Relaxed structures: Al0.0625Ga0.9375As0.5625Sb0.4375/AlAs on GaAs(001)

Each layer is strained to the substrate's lattice, and an alloy is one quasirandom cell.

Bulk Al0.0625Ga0.9375As0.5625Sb0.4375, strained in its (001) plane (1 Al, 9 As, 15 Ga and 7 Sb atoms), relaxed in r2SCAN+rVV10:
32
Lattice="7.9917 0 0 0 7.9917 0 0 0 12.0598" pbc="T T T"
Ga 4.073 3.882 0.728
Ga 7.884 4.002 0.829
Ga 3.998 0.079 0.851
Al 0.005 0.007 0.988
As 2.043 0.041 2.326
As 5.955 0.027 2.316
Sb 2.018 3.974 2.308
As 5.946 3.959 2.308
Ga 5.896 6.003 3.693
Ga 5.982 1.975 3.793
Ga 2.108 6.101 3.778
Ga 2.002 1.909 3.876
As 7.972 1.923 5.248
As 4.023 6.052 5.25
As 4.011 1.954 5.254
Sb 7.979 6.03 5.258
Ga 4 4.004 6.565
Ga 0.001 3.869 6.669
Ga 4.011 0.011 6.764
Ga 7.98 0.091 6.866
As 2.031 0.047 8.248
As 5.962 0.048 8.242
Sb 2.036 3.967 8.23
Sb 5.96 3.965 8.237
Ga 1.996 6.088 9.704
Ga 5.995 6.106 9.684
Ga 2.107 1.923 9.823
Ga 5.893 1.901 9.807
As 4.014 1.933 11.338
Sb 7.983 1.951 11.331
Sb 4.01 6.023 11.318
Sb 7.976 6.056 11.326

A superlattice of the two layers (26 Al, 39 As, 22 Ga and 9 Sb atoms), relaxed in r2SCAN:
96
Lattice="7.9917 0 0 0 7.9917 0 0 0 35.1384" pbc="T T T"
Ga 3.999 0.022 0.815
Ga 4.07 3.962 0.759
Ga 7.897 4 0.794
Al 7.987 7.991 0.848
As 2.011 0.023 2.256
As 5.98 0.012 2.255
Sb 2.005 3.985 2.308
As 5.968 3.975 2.295
Ga 5.987 1.965 3.748
Ga 5.923 6.014 3.678
Ga 1.998 1.89 3.829
Ga 2.088 6.115 3.761
As 4.01 1.947 5.217
As 7.973 1.916 5.222
As 4.023 6.057 5.216
Sb 7.982 6.036 5.265
Ga 3.999 4.001 6.541
Ga 4.01 0.011 6.745
Ga 0.001 3.861 6.657
Ga 7.979 0.097 6.861
As 2.033 0.05 8.241
As 5.958 0.051 8.235
Sb 2.038 3.964 8.222
Sb 5.958 3.964 8.227
Ga 1.994 6.091 9.702
Ga 5.995 6.109 9.682
Ga 2.106 1.921 9.826
Ga 5.892 1.899 9.806
As 4.014 1.925 11.34
Sb 7.981 1.944 11.343
Sb 4.008 6.03 11.324
Sb 7.975 6.066 11.336
Ga 4.071 3.878 12.782
Ga 3.996 0.082 12.937
Ga 7.882 4.004 12.894
Al 0.006 0.009 13.083
As 2.046 0.05 14.438
As 5.951 0.034 14.421
Sb 2.023 3.97 14.361
As 5.938 3.958 14.363
Ga 5.881 5.983 15.769
Ga 5.981 2.005 15.891
Ga 2.129 6.076 15.857
Ga 2.002 1.943 15.98
Sb 7.977 5.997 17.299
As 4.016 1.995 17.373
As 7.967 1.986 17.364
As 4.029 6.003 17.365
Al 4.021 0.006 18.801
Al 4 3.994 18.786
Al 7.969 0.08 18.874
Al 0 3.908 18.855
As 2.018 0.012 20.24
As 2.018 3.98 20.245
As 5.975 0.013 20.284
As 5.977 3.981 20.252
Al 2.019 1.994 21.689
Al 5.975 2.003 21.706
Al 2 5.994 21.662
Al 5.994 5.987 21.678
As 0.005 1.999 23.102
As 3.993 1.999 23.137
As 0.005 5.991 23.097
As 3.993 5.991 23.102
Al 0.003 3.996 24.532
Al 3.994 4.002 24.544
Al 0.002 7.99 24.529
Al 3.996 7.983 24.542
As 1.995 3.997 25.962
As 5.997 3.997 25.962
As 1.996 7.989 25.963
As 5.997 7.988 25.962
Al 1.997 1.999 27.387
Al 5.994 1.997 27.39
Al 1.997 5.991 27.389
Al 5.995 5.993 27.393
As 0.003 1.999 28.816
As 3.993 1.999 28.815
As 0.003 5.99 28.813
As 3.993 5.991 28.816
Al 3.985 -0.001 30.24
Al 0 3.998 30.246
Al 3.995 3.995 30.249
Al 0.008 7.987 30.235
As 5.996 7.986 31.639
As 1.995 3.999 31.679
As 5.995 4 31.673
As 1.993 7.986 31.683
Al 1.98 2.001 33.102
Al 6.011 1.979 33.068
Al 1.995 5.988 33.123
Al 5.991 6.011 33.089
As 4.013 1.978 34.476
As 7.973 1.981 34.531
As 4.011 6.003 34.528
As 7.971 6.013 34.53
